Relaxed surfaces of HfInCuSe3 (Cmcm)

Miller indices refer to the conventional cell with roughly a = 3.8 Å, b = 14.3 Å, c = 10.1 Å. A slab's termination, or an adsorbate's site, needn't be the most stable one. Unless it was free, the lattice is the bulk crystal's, which may come from another functional.

A (010) slab (8 Cu, 8 Hf, 8 In and 24 Se atoms), relaxed in r2SCAN+rVV10:
48
Lattice="7.6019 0 0 0 10.0452 0 0 0 29.3034" pbc="T T F"
In 1.996 7.534 7.813
In 0.038 2.511 7.987
Se 0.014 5.521 9.239
Se 0.014 9.547 9.239
Se 3.791 5.512 9.258
Se 3.791 9.556 9.258
Se 1.96 2.511 10.138
Se 5.647 2.511 10.096
Cu 0.013 7.534 10.546
Cu 3.783 7.534 10.512
Hf 1.906 5.034 11.085
Hf 5.697 5.038 11.083
Hf 1.906 10.034 11.085
Hf 5.697 10.03 11.083
Cu 7.587 2.511 11.577
Cu 3.824 2.511 11.714
Se 5.698 7.534 12.04
Se 1.899 7.534 12.08
Se 3.812 0.474 12.942
Se 7.591 0.508 12.923
Se 3.812 4.549 12.942
Se 7.591 4.514 12.923
In 5.705 2.511 14.639
In 7.597 7.534 14.607
In 1.905 2.511 14.696
In 3.797 7.534 14.664
Se 1.911 5.531 16.38
Se 5.69 5.496 16.362
Se 1.911 9.537 16.38
Se 5.69 9.572 16.362
Se 0.001 2.511 17.224
Se 3.804 2.511 17.263
Cu 5.678 7.534 17.59
Cu 1.915 7.534 17.726
Hf 3.805 0.015 18.22
Hf 7.597 0.011 18.218
Hf 3.805 5.007 18.22
Hf 7.597 5.011 18.218
Cu 1.888 2.511 18.758
Cu 5.719 2.511 18.791
Se 3.855 7.534 19.208
Se 7.542 7.534 19.165
Se 5.712 0.49 20.045
Se 5.712 4.533 20.045
Se 1.886 0.498 20.065
Se 1.886 4.524 20.065
In 1.863 7.534 21.316
In 7.506 2.511 21.49

A (010) slab (4 Cu, 4 Hf, 4 In and 12 Se atoms), relaxed in r2SCAN+rVV10 with the first 10 atoms held:
24
Lattice="3.8009 0 0 0 10.0452 0 0 0 27.5557" pbc="T T F"
Se 0 0.491 11.192
Se 0 4.531 11.192
In 1.9 2.511 12.939
In 0 7.534 12.869
Se 1.9 5.514 14.616
Se 1.9 9.554 14.616
Se 0 2.511 15.495
Cu 1.9 7.534 15.91
Hf 0 0 16.462
Hf 0 5.023 16.462
Se 0 5.58 7.567
Se 0 9.488 7.567
Se 1.9 2.511 8.356
Cu 0 7.534 8.891
Hf 1.9 -0.001 9.28
Hf 1.9 5.023 9.28
Cu 0 2.511 9.861
Se 1.9 7.534 10.417
Cu 1.9 2.511 17.03
Se 0 7.534 17.49
Se 1.9 0.482 18.378
Se 1.9 4.541 18.378
In 0 2.511 19.754
In 1.9 7.534 19.794
